Relaxed structures from a DFT study of these cases:
- the reaction Al* + F* + HCOOH(g) → Al(HCOO)* + HF(g) at the added Al atom (originally bonded to 5 F) on α-AlF3(01-12) with one added AlF3 unit
- the reaction Al(HCOO)* + 2 F* → AlF2(HCOO)(g) at the added Al atom (originally bonded to 5 F) on α-AlF3(01-12) with one added AlF3 unit
- the reaction Al* + 3 F* → AlF3(g) at the added Al atom (originally bonded to 5 F) on α-AlF3(01-12) with one added AlF3 unit
- the reaction Al* + 3 F* + HCOOH(g) → AlF2(HCOO)(g) + HF(g) at the added Al atom (originally bonded to 5 F) on α-AlF3(01-12) with one added AlF3 unit
- the etch reaction AlF3(s) + HCOOH(g) → AlF2(HCOO)(g) + HF(g) of bulk AlF3 (R-3c)
- the added Al atom (originally bonded to 5 F) carrying 1 HCOO (the surface has 1 F fewer) on α-AlF3(01-12) with one added AlF3 unit

They can include metastable forms and reference structures, such as a clean host or a free molecule. Learned potentials proposed many of the starting structures, and made any amorphous part.

A slab (Al49CF146HO2), relaxed in r2SCAN+rVV10 with the first 56 atoms held:
199
Lattice="13.872 0 0 0.5614 13.8607 0 0 0 32.5" pbc="T T F"
F 6.68 0.451 6
F 13.616 0.451 6.001
F 3.353 3.916 6
F 10.285 3.914 6.001
F 6.958 7.379 6.001
F 13.898 7.383 6
F 3.633 10.847 6
F 10.57 10.849 6.001
F 1.965 0.369 7.363
F 8.901 0.369 7.363
F 3.991 1.794 7.396
F 10.927 1.794 7.397
F 5.574 3.834 7.363
F 12.509 3.834 7.362
F 0.663 5.26 7.395
F 7.6 5.259 7.396
F 2.246 7.3 7.363
F 9.181 7.299 7.362
F 4.272 8.725 7.396
F 11.207 8.725 7.395
F 5.854 10.765 7.363
F 12.791 10.765 7.363
F 0.944 12.19 7.396
F 7.88 12.19 7.396
Al 0.153 0.141 7.579
Al 7.089 0.141 7.579
Al 3.762 3.606 7.579
Al 10.697 3.606 7.58
Al 0.434 7.072 7.579
Al 7.37 7.071 7.579
Al 4.042 10.536 7.579
Al 10.978 10.537 7.579
Al 3.605 0.18 7.966
Al 10.541 0.18 7.967
Al 0.277 3.646 7.966
Al 7.214 3.645 7.967
Al 3.886 7.111 7.966
Al 10.822 7.111 7.965
Al 0.559 10.576 7.966
Al 7.494 10.576 7.966
F 6.93 1.913 8.076
F 13.866 1.913 8.076
F 2.002 3.298 8.083
F 8.938 3.297 8.086
F 3.603 5.378 8.076
F 10.539 5.378 8.075
F 5.611 6.763 8.085
F 12.546 6.763 8.082
F 7.211 8.843 8.075
F 14.147 8.843 8.077
F 2.283 10.227 8.084
F 9.219 10.228 8.083
F 3.883 12.308 8.076
F 10.819 12.308 8.077
F 5.891 13.693 8.084
F 12.827 13.693 8.084
F 4.104 3.345 9.446
F 11.041 3.348 9.421
F 0.806 6.805 9.416
F 7.748 6.807 9.426
F 4.418 10.263 9.421
F 11.349 10.268 9.423
F 8.036 13.736 9.423
F 1.077 13.759 9.461
F 3.298 0.614 9.61
F 10.246 0.608 9.619
F 6.958 4.069 9.623
F 13.902 4.054 9.616
F 3.561 7.544 9.608
F 10.504 7.531 9.614
F 7.176 10.994 9.617
F 14.118 10.977 9.62
F 4.275 5.479 10.85
F 4.568 12.397 10.848
F 5.475 0.599 10.859
F 12.404 0.594 10.948
F 7.654 2.011 10.903
F 11.21 5.483 10.897
F 5.733 7.531 10.86
F 12.663 7.541 10.888
F 0.933 8.92 10.902
F 7.874 8.947 10.9
F 2.403 10.973 10.887
F 9.334 10.994 10.884
F 11.49 12.408 10.876
F 0.698 2.006 10.989
F 9.089 4.095 10.971
Al 7.218 0.278 11.142
F 2.135 4.045 11.072
Al 0.542 7.191 11.135
Al 7.477 7.203 11.143
Al 4.155 10.668 11.138
Al 11.089 10.674 11.139
Al 0.287 0.254 11.222
Al 3.92 3.733 11.189
Al 10.824 3.735 11.153
Al 3.761 0.266 11.325
Al 4.018 7.204 11.331
Al 10.948 7.215 11.349
Al 10.679 0.279 11.352
Al 0.39 3.737 11.357
Al 7.375 3.74 11.376
Al 0.688 10.65 11.36
Al 7.621 10.678 11.356
F 12.521 3.357 11.487
F 3.522 2.019 11.639
F 10.405 2.042 11.625
F 5.65 3.36 11.555
F 7.089 5.504 11.625
F 13.995 5.503 11.556
F 2.263 6.867 11.595
F 9.195 6.886 11.612
F 3.766 8.972 11.608
F 10.691 8.977 11.61
F 12.8 10.338 11.612
F 5.869 10.352 11.622
F 7.375 12.442 11.617
F 14.32 12.4 11.625
F 2.586 13.775 11.603
F 9.485 13.799 11.607
F 6.897 0.738 12.896
F 3.853 4.232 12.899
F 10.732 4.191 12.94
F 14.101 7.535 12.911
F 7.164 7.66 12.883
F 10.773 11.137 12.878
F 3.844 11.16 12.884
F 0.041 0.644 12.968
F 4.43 6.971 13.039
F 4.78 13.778 13.025
F 7.758 3.482 13.106
F 0.4 3.646 13.138
F 11.324 6.959 13.071
F 1.07 10.285 13.066
F 7.993 10.419 13.086
F 11.576 13.844 13.065
F 2.19 0.613 14.278
F 4.372 2.079 14.273
F 2.354 7.51 14.324
F 1.24 12.404 14.27
F 11.275 2.137 14.366
F 9.302 7.593 14.417
F 4.517 9.089 14.396
F 11.448 9.077 14.431
F 12.924 10.998 14.402
F 8.109 12.552 14.444
Al 7.303 0.428 14.549
F 9.051 0.628 14.459
F 2.315 3.416 14.495
F 5.801 4.12 14.529
F 7.891 5.619 14.47
Al 7.559 7.347 14.536
Al 4.24 10.831 14.534
Al 11.181 10.817 14.527
F 5.979 11.051 14.456
Al 4.061 3.844 14.634
Al 10.984 3.851 14.625
Al 0.635 7.305 14.575
Al 0.446 0.259 14.697
Al 3.895 0.419 14.775
Al 10.841 0.386 14.888
Al 0.636 3.729 14.948
F 0.891 5.549 14.883
Al 4.124 7.323 14.862
Al 11.053 7.34 14.904
Al 0.821 10.753 14.892
Al 7.75 10.793 14.928
Al 7.535 3.865 14.97
F 3.782 5.56 15.023
F 13.142 13.857 15.003
F 0.227 2.012 15.068
F 9.343 3.515 15.107
F 12.702 4.043 15.146
F 10.771 5.536 15.096
F 5.929 7.027 15.101
F 12.852 7.024 15.097
F 7.428 8.997 15.139
F 2.638 10.493 15.136
F 9.546 10.491 15.097
F 5.653 0.124 15.176
F 7.198 2.058 15.174
F 0.536 8.946 15.158
F 11.045 12.448 15.154
F 4.136 12.514 15.172
F 3.438 1.069 16.405
F 3.885 3.461 16.361
F 3.764 7.755 16.431
O 1.416 13.752 16.419
F 10.61 0.868 16.469
F 10.775 7.722 16.5
F 0.496 11.128 16.481
F 7.47 11.207 16.516
F 1.308 3.58 16.648
F 7.36 4.254 16.574
Al 2.675 2.511 17.332
C 0.867 0.299 17.6
O 1.418 1.355 17.994
H 0.935 13.539 18.355
F 3.29 2.974 18.778

A slab (Al49CF146HO2), relaxed in r2SCAN+rVV10 with the first 56 atoms held:
199
Lattice="13.872 0 0 0.5614 13.8607 0 0 0 32.5" pbc="T T F"
F 6.68 0.451 6
F 13.616 0.451 6.001
F 3.353 3.916 6
F 10.285 3.914 6.001
F 6.958 7.379 6.001
F 13.898 7.383 6
F 3.633 10.847 6
F 10.57 10.849 6.001
F 1.965 0.369 7.363
F 8.901 0.369 7.363
F 3.991 1.794 7.396
F 10.927 1.794 7.397
F 5.574 3.834 7.363
F 12.509 3.834 7.362
F 0.663 5.26 7.395
F 7.6 5.259 7.396
F 2.246 7.3 7.363
F 9.181 7.299 7.362
F 4.272 8.725 7.396
F 11.207 8.725 7.395
F 5.854 10.765 7.363
F 12.791 10.765 7.363
F 0.944 12.19 7.396
F 7.88 12.19 7.396
Al 0.153 0.141 7.579
Al 7.089 0.141 7.579
Al 3.762 3.606 7.579
Al 10.697 3.606 7.58
Al 0.434 7.072 7.579
Al 7.37 7.071 7.579
Al 4.042 10.536 7.579
Al 10.978 10.537 7.579
Al 3.605 0.18 7.966
Al 10.541 0.18 7.967
Al 0.277 3.646 7.966
Al 7.214 3.645 7.967
Al 3.886 7.111 7.966
Al 10.822 7.111 7.965
Al 0.559 10.576 7.966
Al 7.494 10.576 7.966
F 6.93 1.913 8.076
F 13.866 1.913 8.076
F 2.002 3.298 8.083
F 8.938 3.297 8.086
F 3.603 5.378 8.076
F 10.539 5.378 8.075
F 5.611 6.763 8.085
F 12.546 6.763 8.082
F 7.211 8.843 8.075
F 14.147 8.843 8.077
F 2.283 10.227 8.084
F 9.219 10.228 8.083
F 3.883 12.308 8.076
F 10.819 12.308 8.077
F 5.891 13.693 8.084
F 12.827 13.693 8.084
F 11.046 3.345 9.418
F 0.81 6.801 9.413
F 7.745 6.802 9.425
F 4.423 10.257 9.416
F 11.354 10.27 9.423
F 8.041 13.733 9.42
F 4.106 3.35 9.454
F 1.073 13.76 9.468
F 3.305 0.606 9.614
F 10.261 0.609 9.622
F 6.938 4.066 9.622
F 13.873 4.08 9.604
F 3.562 7.525 9.613
F 10.494 7.537 9.611
F 7.181 10.996 9.616
F 14.116 10.995 9.617
F 5.48 0.594 10.866
F 0.686 2.014 10.949
F 7.648 2.013 10.893
F 4.265 5.469 10.897
F 11.199 5.486 10.882
F 5.728 7.518 10.87
F 12.658 7.537 10.86
F 0.937 8.936 10.876
F 7.875 8.938 10.889
F 2.409 10.98 10.872
F 9.344 10.991 10.877
F 4.575 12.394 10.856
F 11.505 12.412 10.88
F 12.414 0.608 10.968
F 2.131 4.054 11.028
F 9.074 4.086 10.95
Al 7.226 0.274 11.138
Al 10.811 3.739 11.141
Al 0.538 7.207 11.122
Al 7.475 7.199 11.142
Al 4.161 10.663 11.13
Al 11.098 10.677 11.139
Al 0.295 0.268 11.24
Al 3.906 3.723 11.206
Al 3.766 0.261 11.34
Al 0.388 3.746 11.319
Al 4.012 7.198 11.343
Al 10.946 7.218 11.341
Al 10.692 0.281 11.361
Al 7.361 3.736 11.375
Al 0.696 10.667 11.353
Al 7.631 10.671 11.351
F 12.514 3.391 11.51
F 3.511 2.014 11.639
F 10.41 2.046 11.625
F 5.635 3.369 11.58
F 7.089 5.501 11.623
F 14.004 5.514 11.577
F 2.251 6.881 11.605
F 9.195 6.886 11.613
F 3.77 8.965 11.603
F 10.7 8.978 11.612
F 5.878 10.343 11.611
F 12.81 10.342 11.611
F 7.389 12.434 11.617
F 14.323 12.416 11.639
F 2.588 13.78 11.611
F 9.5 13.799 11.604
F 6.933 0.743 12.876
F 3.783 4.165 12.947
F 10.657 4.209 12.915
F 14.076 7.626 12.871
F 7.156 7.65 12.885
F 3.85 11.124 12.866
F 10.784 11.145 12.877
F 0.078 0.681 13
F 4.767 13.802 13.039
F 7.722 3.493 13.114
F 0.49 3.559 13.071
F 4.404 6.945 13.057
F 11.338 6.955 13.062
F 1.083 10.334 13.061
F 8.024 10.381 13.069
F 11.615 13.855 13.077
F 1.256 12.463 14.342
F 2.215 0.649 14.369
F 9.086 0.638 14.441
F 4.36 2.077 14.392
F 11.266 2.163 14.369
F 2.348 7.547 14.355
F 9.302 7.588 14.385
F 4.535 9.051 14.407
F 11.47 9.084 14.414
F 6.008 11.004 14.405
F 12.941 11.027 14.404
F 8.2 12.52 14.381
Al 7.35 0.397 14.518
F 7.874 5.607 14.504
Al 7.558 7.339 14.538
Al 0.614 7.362 14.521
Al 4.26 10.787 14.51
Al 11.199 10.828 14.526
Al 10.926 3.874 14.589
F 5.756 4.109 14.601
F 0.861 5.593 14.585
F 2.272 3.424 14.658
Al 4.021 3.806 14.696
Al 0.479 0.335 14.756
Al 3.945 0.357 14.849
Al 0.559 3.812 14.839
Al 10.867 0.401 14.902
Al 4.118 7.303 14.878
Al 11.049 7.352 14.89
Al 0.841 10.79 14.896
Al 7.774 10.786 14.901
Al 7.504 3.841 14.988
F 12.659 4.126 14.969
F 5.733 0.024 15.079
F 12.618 0.051 15.063
F 0.211 2.101 15.127
F 9.311 3.513 15.11
F 3.748 5.533 15.06
F 10.726 5.552 15.093
F 5.923 7.01 15.102
F 12.855 7.034 15.1
F 0.506 8.984 15.136
F 7.446 8.984 15.149
F 2.642 10.453 15.103
F 9.573 10.481 15.101
F 4.148 12.43 15.118
F 7.199 2.031 15.156
F 11.072 12.461 15.159
O 0.939 0.001 16.517
F 3.721 0.729 16.479
F 10.596 0.891 16.473
F 3.74 3.499 16.531
F 3.78 7.712 16.458
F 10.763 7.742 16.482
F 0.53 11.146 16.49
F 7.479 11.231 16.476
F 0.99 4.092 16.597
F 7.336 4.212 16.599
C 1.461 0.517 17.513
Al 2.309 3.34 17.518
O 1.625 1.765 17.693
H 2.317 13.719 18.334
F 2.515 4.166 18.902

A slab (Al49CF146HO2), relaxed in r2SCAN+rVV10 with the first 56 atoms held:
199
Lattice="13.872 0 0 0.5614 13.8607 0 0 0 32.5" pbc="T T F"
F 6.68 0.451 6
F 13.616 0.451 6.001
F 3.353 3.916 6
F 10.285 3.914 6.001
F 6.958 7.379 6.001
F 13.898 7.383 6
F 3.633 10.847 6
F 10.57 10.849 6.001
F 1.965 0.369 7.363
F 8.901 0.369 7.363
F 3.991 1.794 7.396
F 10.927 1.794 7.397
F 5.574 3.834 7.363
F 12.509 3.834 7.362
F 0.663 5.26 7.395
F 7.6 5.259 7.396
F 2.246 7.3 7.363
F 9.181 7.299 7.362
F 4.272 8.725 7.396
F 11.207 8.725 7.395
F 5.854 10.765 7.363
F 12.791 10.765 7.363
F 0.944 12.19 7.396
F 7.88 12.19 7.396
Al 0.153 0.141 7.579
Al 7.089 0.141 7.579
Al 3.762 3.606 7.579
Al 10.697 3.606 7.58
Al 0.434 7.072 7.579
Al 7.37 7.071 7.579
Al 4.042 10.536 7.579
Al 10.978 10.537 7.579
Al 3.605 0.18 7.966
Al 10.541 0.18 7.967
Al 0.277 3.646 7.966
Al 7.214 3.645 7.967
Al 3.886 7.111 7.966
Al 10.822 7.111 7.965
Al 0.559 10.576 7.966
Al 7.494 10.576 7.966
F 6.93 1.913 8.076
F 13.866 1.913 8.076
F 2.002 3.298 8.083
F 8.938 3.297 8.086
F 3.603 5.378 8.076
F 10.539 5.378 8.075
F 5.611 6.763 8.085
F 12.546 6.763 8.082
F 7.211 8.843 8.075
F 14.147 8.843 8.077
F 2.283 10.227 8.084
F 9.219 10.228 8.083
F 3.883 12.308 8.076
F 10.819 12.308 8.077
F 5.891 13.693 8.084
F 12.827 13.693 8.084
F 11.076 3.346 9.419
F 0.809 6.806 9.424
F 7.761 6.805 9.42
F 11.353 10.272 9.421
F 8.04 13.728 9.416
F 4.11 3.351 9.468
F 4.399 10.267 9.456
F 1.074 13.752 9.453
F 3.274 0.604 9.602
F 10.239 0.607 9.618
F 6.905 4.075 9.614
F 13.863 4.07 9.619
F 10.512 7.54 9.616
F 3.53 7.559 9.586
F 7.185 10.995 9.616
F 14.137 11 9.617
F 5.462 0.589 10.823
F 5.738 7.522 10.821
F 12.394 0.608 10.932
F 0.666 2.016 10.922
F 7.615 2.014 10.872
F 9.066 4.081 10.862
F 4.271 5.469 10.87
F 11.208 5.497 10.878
F 12.677 7.548 10.908
F 0.95 8.942 10.871
F 7.894 8.943 10.891
F 9.345 11.001 10.876
F 4.552 12.382 10.894
F 11.488 12.418 10.885
F 2.138 4.07 10.967
F 2.42 10.975 10.964
Al 7.207 0.28 11.128
Al 10.812 3.751 11.135
Al 0.555 7.209 11.141
Al 7.489 7.206 11.132
Al 11.094 10.68 11.136
Al 0.275 0.279 11.208
Al 3.887 3.732 11.25
Al 4.019 7.193 11.247
Al 4.172 10.654 11.211
Al 3.745 0.268 11.297
Al 7.358 3.745 11.35
Al 10.676 0.291 11.358
Al 0.411 3.748 11.359
Al 10.956 7.22 11.353
Al 0.688 10.674 11.352
Al 7.637 10.679 11.353
F 3.501 2.013 11.63
F 10.415 2.056 11.612
F 5.623 3.402 11.609
F 12.523 3.434 11.592
F 7.098 5.517 11.612
F 14.026 5.525 11.61
F 2.282 6.882 11.606
F 9.199 6.897 11.628
F 3.793 8.928 11.625
F 10.697 8.982 11.614
F 5.901 10.322 11.611
F 12.802 10.346 11.595
F 7.38 12.44 11.614
F 14.308 12.427 11.62
F 2.568 13.795 11.607
F 9.48 13.82 11.61
F 6.877 0.747 12.87
F 10.511 4.227 12.867
F 0.325 7.691 12.898
F 7.125 7.686 12.879
F 10.788 11.141 12.879
F 13.883 0.698 12.958
F 3.681 4.179 13.003
F 4.45 6.881 12.957
F 3.941 10.997 12.986
F 4.787 13.799 12.972
F 11.036 0.013 13.077
F 0.744 3.502 13.068
F 7.786 3.475 13.054
F 11.354 6.956 13.073
F 1.006 10.353 13.067
F 8.038 10.41 13.077
F 2.171 0.693 14.302
F 4.305 2.069 14.272
F 5.79 4.182 14.328
F 1.208 12.505 14.324
F 9.037 0.66 14.419
F 11.199 2.162 14.41
F 12.643 4.149 14.442
F 0.96 5.651 14.382
F 7.886 5.657 14.371
F 9.332 7.621 14.388
F 11.472 9.091 14.417
F 6.019 10.997 14.401
F 8.125 12.566 14.433
Al 7.3 0.453 14.52
Al 10.91 3.898 14.519
Al 7.603 7.367 14.513
Al 11.172 10.829 14.533
F 12.915 11.045 14.486
Al 4.219 7.22 14.629
Al 0.641 7.352 14.558
F 4.508 8.947 14.566
Al 0.415 0.387 14.683
Al 3.908 0.413 14.682
F 2.453 7.58 14.708
Al 4.082 3.802 14.825
Al 4.288 10.78 14.751
Al 10.816 0.417 14.909
Al 0.56 3.872 14.892
Al 7.475 3.895 14.899
Al 11.085 7.343 14.905
Al 0.814 10.814 14.879
Al 7.755 10.811 14.913
F 2.313 3.558 15.001
F 2.571 10.448 15.01
F 4.084 12.546 14.992
F 5.657 0.11 15.118
F 12.583 0.076 15.085
F 0.213 2.102 15.107
F 7.158 2.09 15.133
F 9.284 3.567 15.076
F 10.753 5.555 15.118
F 5.931 7.038 15.136
F 12.884 7.024 15.106
F 9.548 10.492 15.111
F 11.026 12.471 15.132
F 3.857 5.637 15.188
F 0.503 8.99 15.154
F 7.445 8.99 15.154
F 0.974 0.037 16.425
F 3.524 0.69 16.448
F 4.445 3.426 16.408
F 10.504 0.829 16.491
F 0.292 4.358 16.467
F 7.292 4.394 16.473
F 10.785 7.766 16.487
F 0.634 11.207 16.497
F 7.472 11.227 16.506
O 4.591 10.532 16.581
Al 2.898 13.793 17.473
C 4.25 11.146 17.607
O 3.504 12.167 17.643
H 4.61 10.764 18.567
F 2.094 0.686 18.889
